Relaxed point defects in La3Ga5O12 (Ia-3d)

Each is one defect in a periodic cell, named by the atoms that it adds and removes. Nearby atoms may have rearranged, and its site needn't be the most stable one. Unless it was free, the lattice is the bulk crystal's, which may come from another functional.

Mn in place of one Ga atom (Ga19La12MnO48, charge -2, atomic moments summing to 4.1 μB), loosely relaxed in r2SCAN:
80
Lattice="6.3306 6.3306 -6.3306 6.3306 6.3306 6.3306 6.3306 -6.3306 -6.3306" pbc="T T T"
O 12.246 0.716 -10.67
Ga 11.065 0.012 -9.445
O 13.965 2.539 -9.107
O 9.857 1.297 -8.825
Ga 12.67 3.169 -7.928
O 8.88 3.562 -7.617
O 8.2 -0.416 -6.973
O 7.049 -4.336 -6.75
O 12.024 1.87 -6.749
O 13.303 4.457 -6.729
Ga 9.501 -1.594 -6.326
La 9.491 1.573 -6.322
Ga 9.55 4.735 -6.319
La 15.853 4.767 -6.338
O 6.995 1.841 -5.93
O 10.79 -0.395 -5.692
O 14.502 6.732 -5.667
O 8.328 5.916 -5.613
O 8.87 -2.774 -5.031
O 15.198 2.778 -5.037
O 10.169 3.525 -5.035
La 6.335 -3.193 -4.766
La 12.67 3.161 -4.758
Ga 6.32 3.114 -4.735
O 6.728 -0.64 -4.459
O 13.063 0.665 -4.488
O 12.247 5.691 -4.463
O 9.11 1.297 -3.798
O 16.223 5.044 -3.785
O 9.888 7.637 -3.794
O 7.617 3.782 -3.562
O 13.959 8.865 -3.555
O 5.035 2.494 -3.528
Ga 3.166 -3.166 -3.166
La 4.757 -0.009 -3.161
Ga 7.929 -0.007 -3.17
Ga 3.167 3.165 -3.167
Ga 9.497 3.166 -3.166
La 7.903 6.334 -3.194
Ga 11.066 6.338 -3.166
La 14.234 6.338 -3.175
La 11.094 -0.002 -3.14
O 5.036 -2.535 -2.779
O 11.376 2.549 -2.772
O 13.961 3.836 -2.806
O 9.107 -1.305 -2.541
O 2.771 1.287 -2.548
O 9.885 5.035 -2.536
O 6.747 0.638 -1.872
O 12.266 6.971 -1.876
O 5.932 5.667 -1.845
La 6.326 3.171 -1.574
Ga 12.674 3.218 -1.6
La 12.659 9.525 -1.568
O 8.825 2.805 -1.298
O 3.798 3.553 -1.297
O 10.125 9.106 -1.304
O 4.492 -0.401 -0.667
O 10.667 0.415 -0.721
O 8.204 6.727 -0.642
O 12 4.489 -0.403
Mn 0.001 0.001 -0.001
Ga 6.332 0 -0.002
La 3.142 1.565 0.004
Ga 9.444 1.595 -0.015
La 9.503 4.758 -0.012
Ga 6.332 6.332 -0.001
Ga 12.662 6.33 -0.002
Ga 9.495 7.925 -0.009
O 5.693 1.874 0.393
O 6.971 4.463 0.414
O 11.945 10.667 0.416
O 10.795 6.747 0.639
O 10.114 2.768 1.283
Ga 6.326 3.162 1.593
O 9.136 5.032 2.492
O 5.03 3.793 2.771
Ga 7.931 6.319 3.112
Ga 3.168 3.166 3.163
O 6.749 5.616 4.336

Mn in place of one Ga atom (Ga19La12MnO48, charge -1, atomic moments summing to 4.7 μB), loosely relaxed in r2SCAN:
80
Lattice="6.3306 6.3306 -6.3306 6.3306 6.3306 6.3306 6.3306 -6.3306 -6.3306" pbc="T T T"
O 12.266 0.627 -10.797
Ga 9.49 -3.167 -9.488
Ga 11.08 0.001 -9.497
O 13.926 2.54 -9.107
O 9.893 1.3 -8.87
Ga 12.641 3.158 -7.922
O 8.861 3.557 -7.629
O 8.231 -0.391 -6.957
O 13.326 4.442 -6.771
O 6.967 -4.461 -6.722
O 12.014 1.878 -6.718
Ga 9.517 -1.575 -6.339
Ga 6.355 0.019 -6.324
Ga 12.668 0.009 -6.33
La 9.495 1.586 -6.331
Ga 9.501 4.744 -6.334
La 15.828 4.747 -6.332
Ga 6.338 6.323 -6.333
Ga 12.687 6.311 -6.34
O 6.995 1.888 -5.893
O 10.805 -0.387 -5.689
O 8.2 5.924 -5.708
O 14.562 6.722 -5.707
O 8.832 -2.727 -5.055
O 15.193 2.775 -5.034
O 10.12 3.558 -5.03
La 6.329 -3.166 -4.75
Ga 6.311 3.172 -4.741
La 12.652 3.203 -4.749
O 6.722 -0.633 -4.456
O 13.056 0.639 -4.457
O 12.381 5.629 -4.535
O 9.775 7.698 -3.869
O 9.105 1.289 -3.798
O 16.225 5.029 -3.792
O 5.024 2.523 -3.553
O 7.596 3.79 -3.556
O 13.958 8.872 -3.573
Ga 9.472 -3.158 -3.185
La 4.744 -0.003 -3.167
Ga 7.914 -0.002 -3.167
La 11.083 -0.001 -3.165
La 7.943 6.33 -3.164
Mn 11.079 6.33 -3.167
La 14.212 6.33 -3.169
Ga 9.472 3.157 -3.147
O 5.022 -2.525 -2.778
O 11.363 2.525 -2.765
O 13.96 3.788 -2.758
O 9.105 -1.291 -2.535
O 2.771 1.291 -2.528
O 9.775 4.963 -2.463
O 6.722 0.631 -1.877
O 5.934 5.704 -1.865
O 12.381 7.032 -1.799
La 6.333 3.168 -1.58
Ga 12.658 3.162 -1.58
La 12.649 9.461 -1.583
O 8.832 2.727 -1.278
O 3.814 3.552 -1.288
O 10.119 9.103 -1.302
O 4.465 -0.402 -0.642
O 10.806 0.389 -0.643
O 8.199 6.738 -0.624
O 12.038 4.467 -0.394
La 3.179 1.583 0.033
Ga 9.518 1.576 0.005
La 9.507 4.748 -0.035
Ga 9.501 7.917 0.002
O 5.708 1.864 0.39
O 6.966 4.463 0.39
O 12.015 10.784 0.387
O 10.795 6.732 0.64
O 10.144 2.779 1.286
Ga 6.328 3.167 1.577
O 9.1 5.039 2.527
O 5.031 3.804 2.761
Ga 9.489 3.167 3.156
Ga 7.914 6.332 3.164
O 6.727 5.693 4.456

Mn in place of one Ga atom (Ga19La12MnO48, charge +1, atomic moments summing to 2.9 μB), loosely relaxed in r2SCAN:
80
Lattice="6.3306 6.3306 -6.3306 6.3306 6.3306 6.3306 6.3306 -6.3306 -6.3306" pbc="T T T"
O 12.281 0.595 -10.855
Ga 11.08 -0.017 -9.511
Ga 9.502 3.169 -9.49
O 13.955 2.528 -9.096
O 9.916 1.295 -8.878
Ga 12.668 3.17 -7.898
O 8.846 3.557 -7.628
O 8.208 -0.377 -6.96
O 6.926 -4.523 -6.712
O 12.032 1.877 -6.707
O 13.302 4.471 -6.717
Ga 9.502 -1.568 -6.322
Ga 6.338 0.004 -6.322
La 9.507 1.586 -6.328
Ga 9.48 4.748 -6.348
La 15.813 4.739 -6.328
O 6.956 1.899 -5.936
O 10.801 -0.385 -5.689
O 8.137 5.948 -5.734
O 14.56 6.725 -5.705
O 8.858 -2.766 -5.036
O 15.192 2.772 -5.032
O 10.113 3.585 -5.035
La 6.337 -3.143 -4.724
Ga 6.354 3.188 -4.738
La 12.664 3.179 -4.747
O 6.731 -0.631 -4.454
O 12.285 5.702 -4.453
O 13.055 0.628 -4.43
O 9.102 1.298 -3.8
O 16.22 5.031 -3.814
O 9.896 7.624 -3.804
O 5.044 2.556 -3.572
O 13.96 8.86 -3.559
O 7.638 3.823 -3.549
La 4.751 0 -3.165
Ga 7.912 0.007 -3.153
La 11.067 0.001 -3.179
Ga 3.17 3.17 -3.158
Ga 9.502 3.172 -3.161
Ga 11.094 6.338 -3.16
La 14.247 6.335 -3.154
La 7.938 6.339 -3.139
O 5.044 -2.522 -2.759
O 11.364 2.517 -2.773
O 13.957 3.783 -2.746
O 9.107 -1.285 -2.516
O 2.78 1.307 -2.506
O 9.903 5.044 -2.519
O 6.715 0.642 -1.864
O 5.948 5.716 -1.891
O 12.276 6.972 -1.86
La 6.339 3.167 -1.573
Ga 12.645 3.15 -1.582
La 12.663 9.482 -1.595
O 8.889 2.757 -1.287
O 3.81 3.571 -1.286
O 10.144 9.107 -1.283
O 4.44 -0.383 -0.614
O 10.864 0.392 -0.587
O 8.207 6.73 -0.629
O 12.048 4.44 -0.382
Mn 0.005 0.004 0.005
Ga 6.334 0.009 0.007
La 3.189 1.603 0.01
Ga 9.519 1.592 0.025
La 9.496 4.756 0.008
Ga 6.339 6.338 0.005
Ga 9.509 7.911 0.009
O 5.7 1.877 0.399
O 6.973 4.468 0.385
O 12.075 10.863 0.392
O 10.798 6.715 0.644
O 10.155 2.781 1.307
Ga 6.339 3.177 1.581
O 9.086 5.041 2.557
O 5.046 3.813 2.776
Ga 3.17 3.169 3.17
Ga 7.923 6.354 3.188
O 6.722 5.745 4.534

Mn in place of one Ga atom (Ga19La12MnO48, charge +3, atomic moments summing to 1 μB), loosely relaxed in r2SCAN:
80
Lattice="6.3306 6.3306 -6.3306 6.3306 6.3306 6.3306 6.3306 -6.3306 -6.3306" pbc="T T T"
O 12.287 0.647 -10.764
Ga 11.082 0.003 -9.493
Ga 9.504 3.162 -9.472
O 14.006 2.533 -9.103
O 9.877 1.272 -8.848
Ga 12.679 3.18 -7.91
O 8.878 3.581 -7.609
O 8.158 -0.393 -6.964
O 12.054 1.851 -6.753
O 6.955 -4.443 -6.744
O 13.265 4.492 -6.682
La 9.516 1.588 -6.351
Ga 6.329 -6.307 -6.325
Ga 9.486 -1.584 -6.315
La 15.848 4.744 -6.307
Ga 9.516 4.758 -6.299
Ga 6.372 -0.05 -6.181
O 6.934 1.842 -5.978
O 10.786 -0.396 -5.707
O 8.224 5.968 -5.662
O 14.488 6.725 -5.698
O 15.209 2.752 -5.05
O 8.9 -2.813 -5.005
O 10.148 3.562 -5.005
La 6.316 -3.186 -4.752
La 12.704 3.066 -4.76
Ga 6.349 3.154 -4.749
O 13.064 0.625 -4.466
O 6.736 -0.695 -4.411
O 12.099 5.728 -4.32
O 9.098 1.245 -3.862
O 16.207 5.064 -3.81
O 10.063 7.493 -3.767
O 5.048 2.546 -3.561
O 7.676 3.799 -3.556
O 13.939 8.829 -3.529
La 4.743 0.003 -3.166
Ga 7.917 0.002 -3.17
La 11.093 0.001 -3.164
Ga 9.461 3.013 -3.214
La 7.868 6.332 -3.164
Mn 11.079 6.331 -3.156
La 14.294 6.333 -3.164
Ga 9.46 -3.008 -3.113
O 5.048 -2.543 -2.768
O 11.348 2.549 -2.783
O 13.94 3.834 -2.801
O 10.058 5.169 -2.552
O 9.096 -1.24 -2.469
O 2.771 1.305 -2.54
O 12.103 6.932 -1.992
O 6.738 0.698 -1.926
O 5.956 5.686 -1.894
La 6.316 3.19 -1.578
Ga 12.648 3.197 -1.592
La 12.704 9.595 -1.57
O 8.899 2.816 -1.323
O 3.779 3.59 -1.315
O 10.146 9.102 -1.324
O 8.222 6.697 -0.666
O 4.488 -0.383 -0.615
O 10.786 0.398 -0.62
O 12.013 4.489 -0.394
Ga 6.377 0.053 -0.159
La 3.128 1.594 -0.099
Ga 9.486 1.587 -0.014
Ga 6.329 6.31 -0.002
Ga 9.515 7.905 -0.03
La 9.456 4.738 0.102
O 5.685 1.841 0.395
O 6.953 4.445 0.416
O 12.055 10.813 0.425
O 10.816 6.714 0.618
O 10.109 2.743 1.317
Ga 6.316 3.134 1.594
O 9.1 5.03 2.545
O 5.016 3.783 2.785
Ga 9.504 9.503 3.143
Ga 7.917 6.333 3.169
O 6.733 5.708 4.47

Ag in place of one La atom (AgGa20La11O48, charge -2), loosely relaxed in r2SCAN:
80
Lattice="6.3306 6.3306 -6.3306 6.3306 6.3306 6.3306 6.3306 -6.3306 -6.3306" pbc="T T T"
O 12.219 0.657 -10.852
Ga 9.497 -3.162 -9.48
Ga 11.156 0 -9.5
O 13.962 2.661 -9.074
O 9.904 1.288 -8.886
Ga 12.662 3.194 -7.9
O 8.859 3.528 -7.649
O 8.216 -0.404 -6.979
O 6.974 -4.462 -6.747
O 12.015 1.899 -6.718
O 13.301 4.479 -6.697
La 9.513 1.573 -6.35
Ga 9.497 4.73 -6.362
Ga 9.514 -1.594 -6.337
La 15.841 4.765 -6.321
Ga 6.351 6.309 -6.303
O 6.97 1.85 -5.971
O 8.198 5.905 -5.828
O 10.791 -0.394 -5.687
O 14.547 6.734 -5.688
O 10.147 3.549 -5.067
O 8.857 -2.752 -5.036
O 15.189 2.803 -5.019
Ga 6.333 3.136 -4.767
La 6.348 -3.254 -4.711
La 12.648 3.18 -4.739
O 6.735 -0.631 -4.458
O 12.257 5.717 -4.458
O 13.034 0.655 -4.448
O 9.125 1.28 -3.826
O 16.234 5.04 -3.781
O 9.94 7.68 -3.827
O 5.023 2.523 -3.574
O 7.631 3.67 -3.591
O 13.945 8.85 -3.573
La 4.746 0 -3.166
Ga 7.929 -0.001 -3.169
La 11.077 -0.003 -3.165
Ga 9.479 3.194 -3.188
Ag 7.914 6.33 -3.16
Ga 11.005 6.328 -3.17
La 14.245 6.332 -3.17
Ga 9.48 9.464 -3.148
O 5.023 -2.522 -2.763
O 11.37 2.519 -2.775
O 13.944 3.812 -2.765
O 9.124 -1.282 -2.513
O 2.762 1.29 -2.538
O 9.945 4.975 -2.51
O 6.735 0.628 -1.88
O 12.256 6.942 -1.88
O 5.885 5.671 -1.814
Ga 12.648 3.168 -1.575
La 6.351 3.251 -1.621
La 12.649 9.481 -1.601
O 8.856 2.75 -1.3
O 3.786 3.525 -1.285
O 10.146 9.111 -1.267
O 4.476 -0.408 -0.646
O 10.795 0.394 -0.646
O 8.197 6.755 -0.509
O 12.044 4.446 -0.362
La 9.479 4.785 -0.092
Ga 6.334 0.018 0.001
Ga 9.514 1.592 0
Ga 6.35 6.35 -0.032
Ga 12.662 6.311 -0.008
Ga 9.497 7.928 0.027
La 3.152 1.542 0.082
O 5.713 1.882 0.356
O 6.974 4.461 0.411
O 12.014 10.76 0.381
O 10.805 6.735 0.642
O 10.117 2.805 1.278
Ga 6.318 3.16 1.568
O 9.094 5.039 2.531
O 5.038 3.807 2.767
Ga 9.497 3.16 3.143
Ga 7.901 6.33 3.161
O 6.705 5.674 4.441

Ag in place of one La atom (AgGa20La11O48, charge +2, atomic moments summing to 1.8 μB), loosely relaxed in r2SCAN:
80
Lattice="6.3306 6.3306 -6.3306 6.3306 6.3306 6.3306 6.3306 -6.3306 -6.3306" pbc="T T T"
O 12.373 0.637 -10.807
Ga 11.166 0.007 -9.531
O 13.952 2.564 -9.015
O 9.94 1.278 -8.89
Ga 12.581 3.166 -7.869
O 8.903 3.511 -7.621
O 8.2 -0.419 -6.972
O 7.017 -4.538 -6.695
O 12.014 1.839 -6.711
O 13.231 4.468 -6.708
La 15.751 4.778 -6.373
Ga 9.486 -1.606 -6.321
Ga 12.653 -0.001 -6.32
La 9.483 1.535 -6.336
Ga 9.613 4.584 -6.282
Ga 12.62 6.342 -6.303
Ga 18.82 6.34 -6.317
O 6.924 1.874 -5.988
O 10.796 -0.422 -5.709
O 14.485 6.755 -5.703
O 8.1 5.245 -5.274
O 8.851 -2.798 -5.029
O 15.261 2.792 -5.031
O 10.303 3.44 -5.011
Ga 6.218 3.211 -4.912
La 6.327 -3.19 -4.737
La 12.74 3.124 -4.724
O 6.731 -0.625 -4.466
O 13.079 0.606 -4.45
O 12.219 5.716 -4.453
O 7.743 4.192 -4.246
O 9.069 1.368 -3.768
O 16.272 5.046 -3.781
O 9.724 7.575 -3.75
O 5.143 2.597 -3.559
O 13.96 8.858 -3.586
Ga 9.506 -3.15 -3.168
La 4.747 -0.013 -3.18
Ga 7.892 0.034 -3.163
La 11.08 0 -3.168
Ga 3.21 3.197 -3.156
Ga 9.666 3.183 -3.163
Ga 10.996 6.299 -3.162
La 14.245 6.329 -3.171
O 5.034 -2.523 -2.781
Ag 7.919 6.699 -2.799
O 11.442 2.504 -2.727
O 14.006 3.795 -2.744
O 9.081 -1.282 -2.56
O 2.81 1.315 -2.529
O 9.786 5.025 -2.53
O 6.688 0.639 -1.853
O 6.109 5.748 -1.926
O 12.221 6.938 -1.891
La 6.375 3.176 -1.593
La 12.677 9.491 -1.634
Ga 12.735 3.141 -1.55
O 8.812 2.805 -1.377
O 3.843 3.528 -1.26
O 10.147 9.12 -1.327
O 10.716 0.442 -0.667
O 4.355 -0.393 -0.569
O 8.208 6.816 -0.603
O 12.045 4.421 -0.384
La 3.127 1.575 0.006
Ga 9.423 1.62 -0.027
La 9.502 4.76 -0.026
Ga 12.658 6.313 -0.021
Ga 9.581 7.96 0
O 11.864 10.818 0.276
O 5.657 1.908 0.359
O 6.978 4.47 0.364
O 10.797 6.717 0.642
O 10.116 2.783 1.253
Ga 6.344 3.177 1.557
O 9.099 5.03 2.538
O 5.033 3.79 2.74
Ga 9.503 3.146 3.147
Ga 7.939 6.334 3.198
O 6.762 5.731 4.532

Ag in place of one La atom (AgGa20La11O48, charge +4), loosely relaxed in r2SCAN:
80
Lattice="6.3306 6.3306 -6.3306 6.3306 6.3306 6.3306 6.3306 -6.3306 -6.3306" pbc="T T T"
O 12.48 0.618 -10.735
Ga 11.113 0.013 -9.569
Ga 9.485 -3.149 -9.462
O 13.883 2.5 -8.982
O 9.922 1.27 -8.904
Ga 12.515 3.189 -7.85
O 8.9 3.496 -7.629
O 8.174 -0.441 -6.98
O 6.983 -4.463 -6.715
O 11.968 1.86 -6.685
O 13.268 4.457 -6.722
La 15.791 4.761 -6.369
Ga 6.398 6.294 -6.361
Ga 9.478 -1.631 -6.348
Ga 12.621 0.004 -6.308
La 9.465 1.537 -6.346
Ga 9.491 4.691 -6.299
O 6.923 1.813 -5.989
O 8.185 5.887 -5.868
O 10.793 -0.438 -5.743
O 14.513 6.734 -5.717
O 8.856 -2.811 -5.018
O 15.251 2.791 -5.039
Ga 5.853 2.897 -5.031
O 10.054 3.509 -4.928
La 6.346 -3.146 -4.776
La 12.709 3.15 -4.757
O 6.689 -0.664 -4.481
O 13.093 0.61 -4.512
O 12.178 5.729 -4.464
O 9.063 1.268 -3.794
O 16.274 5.033 -3.812
O 9.563 7.526 -3.654
O 13.969 8.852 -3.617
O 5.078 2.524 -3.491
Ga 9.498 -3.138 -3.17
La 11.093 -0.092 -3.218
Ga 7.868 -0.036 -3.182
La 14.236 6.324 -3.177
Ga 11.005 6.394 -3.21
Ga 15.834 9.461 -3.18
La 4.736 -0.05 -3.118
Ga 9.72 2.918 -3.108
O 8.465 4.962 -3.012
O 5.022 -2.537 -2.803
O 11.477 2.419 -2.766
O 13.973 3.814 -2.783
Ag 7.77 6.824 -2.792
O 9.068 -1.326 -2.562
O 2.772 1.296 -2.533
O 9.833 4.973 -2.496
O 6.111 5.859 -1.959
O 6.727 0.648 -1.877
O 12.19 6.944 -1.913
La 12.728 9.511 -1.659
La 6.4 3.118 -1.594
Ga 12.72 3.153 -1.574
O 8.912 2.752 -1.357
O 3.854 3.558 -1.309
O 10.148 9.12 -1.339
O 8.194 6.81 -0.683
O 4.461 -0.45 -0.621
O 10.842 0.377 -0.569
O 11.954 4.443 -0.455
Ga 6.304 -0.003 -0.01
La 3.117 1.522 -0.016
Ga 9.518 1.562 0
Ga 12.632 6.269 -0.048
Ga 9.529 7.965 -0.034
La 9.459 4.749 0.086
O 5.674 1.882 0.336
O 6.957 4.464 0.329
O 11.971 10.742 0.366
O 10.778 6.771 0.644
O 10.156 2.757 1.273
Ga 6.341 3.145 1.526
O 9.089 5.012 2.518
O 5.023 3.719 2.72
Ga 7.928 6.33 3.158
O 6.691 5.671 4.396

Ag in place of one La atom (AgGa20La11O48, charge -1, atomic moments summing to 0.9 μB), loosely relaxed in r2SCAN:
80
Lattice="6.3306 6.3306 -6.3306 6.3306 6.3306 6.3306 6.3306 -6.3306 -6.3306" pbc="T T T"
O 12.323 0.659 -10.822
Ga 11.169 0.012 -9.536
Ga 15.792 3.158 -9.472
O 13.95 2.649 -9.065
O 9.927 1.274 -8.884
Ga 12.642 3.2 -7.897
O 8.867 3.522 -7.651
O 8.206 -0.411 -6.975
O 6.971 -4.451 -6.752
O 12.019 1.888 -6.721
O 13.293 4.479 -6.697
Ga 9.499 4.729 -6.362
Ga 9.506 -1.603 -6.345
La 9.502 1.573 -6.343
La 15.841 4.764 -6.323
Ga 6.366 6.307 -6.306
O 6.962 1.847 -5.976
O 10.817 -0.407 -5.75
O 8.208 5.914 -5.845
O 14.534 6.73 -5.684
O 10.144 3.552 -5.061
O 8.871 -2.775 -5.04
O 15.198 2.802 -5.019
Ga 6.33 3.136 -4.769
La 6.35 -3.222 -4.731
La 12.651 3.175 -4.737
O 6.734 -0.64 -4.46
O 13.041 0.65 -4.445
O 12.23 5.715 -4.448
O 9.132 1.27 -3.83
O 16.261 5.05 -3.783
O 9.736 7.564 -3.745
O 5.024 2.513 -3.575
O 7.622 3.652 -3.585
O 13.954 8.854 -3.578
La 4.746 -0.003 -3.166
Ga 7.922 0.006 -3.174
La 11.08 0.003 -3.162
Ga 3.179 3.172 -3.158
Ga 9.464 3.192 -3.192
Ga 10.991 6.293 -3.155
La 14.245 6.33 -3.169
Ag 7.916 6.524 -2.974
O 5.025 -2.522 -2.773
O 11.357 2.544 -2.775
O 13.958 3.815 -2.769
O 9.118 -1.278 -2.518
O 2.763 1.291 -2.527
O 9.837 5.007 -2.508
O 6.736 0.638 -1.877
O 6.093 5.752 -1.934
O 12.233 6.945 -1.893
La 6.375 3.198 -1.631
Ga 12.652 3.174 -1.585
La 12.657 9.486 -1.595
O 8.859 2.746 -1.289
O 3.823 3.551 -1.304
O 10.14 9.108 -1.279
O 4.476 -0.409 -0.653
O 10.805 0.393 -0.625
O 8.209 6.764 -0.518
O 12.025 4.455 -0.383
La 9.478 4.766 -0.058
Ga 6.322 0.01 0.004
La 3.127 1.536 0.03
Ga 9.51 1.583 0.006
Ga 12.657 6.316 -0.011
Ga 6.368 6.357 -0.009
Ga 9.518 7.932 0.033
O 5.677 1.864 0.381
O 6.959 4.458 0.388
O 12.017 10.768 0.385
O 10.805 6.725 0.643
O 10.136 2.785 1.287
Ga 6.325 3.153 1.559
O 9.094 5.037 2.523
O 5.012 3.746 2.755
Ga 9.502 3.157 3.148
Ga 7.908 6.325 3.169
O 6.699 5.669 4.433

Ag in place of one La atom (AgGa20La11O48, charge +1, atomic moments summing to 0.9 μB), loosely relaxed in r2SCAN:
80
Lattice="6.3306 6.3306 -6.3306 6.3306 6.3306 6.3306 6.3306 -6.3306 -6.3306" pbc="T T T"
O 12.44 0.648 -10.765
Ga 11.168 0.025 -9.553
Ga 15.807 3.188 -9.47
O 13.949 2.592 -9.026
O 9.945 1.268 -8.883
Ga 12.597 3.193 -7.873
O 8.878 3.517 -7.654
O 8.199 -0.42 -6.974
O 6.969 -4.453 -6.745
O 12.012 1.866 -6.71
O 13.283 4.473 -6.704
Ga 9.516 4.714 -6.362
Ga 9.498 -1.61 -6.341
Ga 12.681 0.026 -6.308
La 9.487 1.567 -6.341
La 15.836 4.767 -6.316
Ga 6.377 6.302 -6.316
O 6.95 1.845 -5.982
O 10.817 -0.414 -5.762
O 8.214 5.898 -5.834
O 14.522 6.72 -5.685
O 8.875 -2.8 -5.025
O 15.209 2.795 -5.025
O 10.14 3.548 -5.048
La 6.344 -3.17 -4.767
Ga 6.315 3.137 -4.786
La 12.652 3.18 -4.739
O 6.728 -0.649 -4.47
O 13.065 0.637 -4.453
O 12.204 5.713 -4.442
O 9.125 1.272 -3.816
O 16.288 5.054 -3.786
O 9.616 7.51 -3.676
O 5.033 2.515 -3.573
O 7.619 3.661 -3.6
O 13.961 8.856 -3.589
La 4.748 -0.004 -3.17
Ga 7.903 0.009 -3.18
La 11.077 0.008 -3.156
Ga 3.187 3.171 -3.16
Ga 9.463 3.188 -3.195
La 14.245 6.335 -3.167
Ga 10.99 6.277 -3.142
Ag 7.91 6.623 -2.877
O 5.038 -2.531 -2.789
O 11.347 2.567 -2.772
O 13.97 3.813 -2.78
O 9.093 -1.288 -2.528
O 2.769 1.292 -2.52
O 9.725 5.062 -2.518
O 6.209 5.816 -1.99
O 6.731 0.647 -1.876
O 12.215 6.946 -1.898
La 6.376 3.153 -1.619
Ga 12.667 3.174 -1.595
La 12.676 9.487 -1.609
O 8.862 2.752 -1.291
O 3.837 3.56 -1.305
O 10.146 9.12 -1.299
O 4.47 -0.408 -0.656
O 10.818 0.395 -0.596
O 8.207 6.802 -0.577
O 12.004 4.459 -0.414
Ga 6.313 0.007 0.005
La 3.125 1.536 -0.013
Ga 9.496 1.573 0.006
La 9.48 4.731 -0.01
Ga 12.654 6.316 -0.02
Ga 9.559 7.954 0.025
O 5.661 1.862 0.393
O 6.952 4.473 0.366
O 12.024 10.781 0.378
O 10.792 6.711 0.633
O 10.157 2.755 1.291
Ga 6.332 3.156 1.553
O 9.102 5.028 2.511
O 5.008 3.733 2.747
Ga 9.505 3.148 3.148
Ga 7.929 6.318 3.172
O 6.704 5.683 4.429

Ag in place of one La atom (AgGa20La11O48, charge +3, atomic moments summing to 0.9 μB), loosely relaxed in r2SCAN:
80
Lattice="6.3306 6.3306 -6.3306 6.3306 6.3306 6.3306 6.3306 -6.3306 -6.3306" pbc="T T T"
O 12.415 0.637 -10.807
Ga 11.167 0.028 -9.555
O 13.943 2.565 -9.013
O 9.951 1.28 -8.888
Ga 12.574 3.167 -7.867
O 8.913 3.514 -7.613
O 8.2 -0.422 -6.963
O 7.011 -4.53 -6.695
O 12.02 1.834 -6.709
O 13.22 4.471 -6.705
La 15.741 4.781 -6.372
Ga 9.493 -1.607 -6.318
La 9.486 1.531 -6.331
Ga 9.656 4.576 -6.287
Ga 12.617 6.344 -6.298
O 6.915 1.881 -5.985
O 10.816 -0.424 -5.736
O 14.478 6.757 -5.695
O 8.092 5.21 -5.288
O 8.865 -2.815 -5.025
O 15.272 2.797 -5.027
O 10.309 3.439 -4.996
Ga 6.175 3.207 -4.922
La 6.328 -3.164 -4.742
La 12.752 3.127 -4.721
O 6.732 -0.625 -4.465
O 13.086 0.609 -4.443
O 12.2 5.72 -4.446
O 7.752 4.177 -4.284
O 9.076 1.366 -3.763
O 16.29 5.054 -3.776
O 9.61 7.5 -3.689
O 5.138 2.597 -3.55
O 13.96 8.866 -3.588
Ga 9.479 -3.134 -3.151
La 4.745 -0.015 -3.181
Ga 7.889 0.041 -3.163
La 11.081 -0.011 -3.177
Ga 3.214 3.202 -3.154
La 14.246 6.33 -3.17
Ga 9.681 3.161 -3.145
Ga 10.996 6.275 -3.14
O 5.031 -2.518 -2.779
Ag 7.921 6.656 -2.844
O 11.45 2.501 -2.722
O 14.013 3.803 -2.742
O 9.071 -1.278 -2.558
O 2.808 1.319 -2.523
O 9.74 5.027 -2.532
O 6.226 5.808 -2.003
O 12.211 6.941 -1.889
O 6.689 0.645 -1.849
La 6.384 3.138 -1.587
La 12.674 9.499 -1.638
Ga 12.739 3.152 -1.549
O 8.818 2.805 -1.368
O 3.854 3.534 -1.263
O 10.141 9.123 -1.332
O 10.707 0.447 -0.67
O 4.36 -0.384 -0.57
O 8.218 6.817 -0.596
O 12.033 4.431 -0.393
Ga 12.474 0.026 -0.009
La 3.117 1.579 -0.032
Ga 9.42 1.619 -0.016
La 9.499 4.757 0.003
Ga 6.35 6.346 0.027
Ga 12.658 6.314 -0.018
Ga 9.587 7.963 0.001
O 6.965 4.473 0.348
O 11.856 10.833 0.275
O 5.645 1.905 0.367
O 10.8 6.719 0.646
O 10.127 2.774 1.263
Ga 6.337 3.179 1.556
O 9.096 5.031 2.537
O 5.012 3.764 2.738
Ga 9.503 3.15 3.147
Ga 7.941 6.333 3.205
O 6.756 5.734 4.531
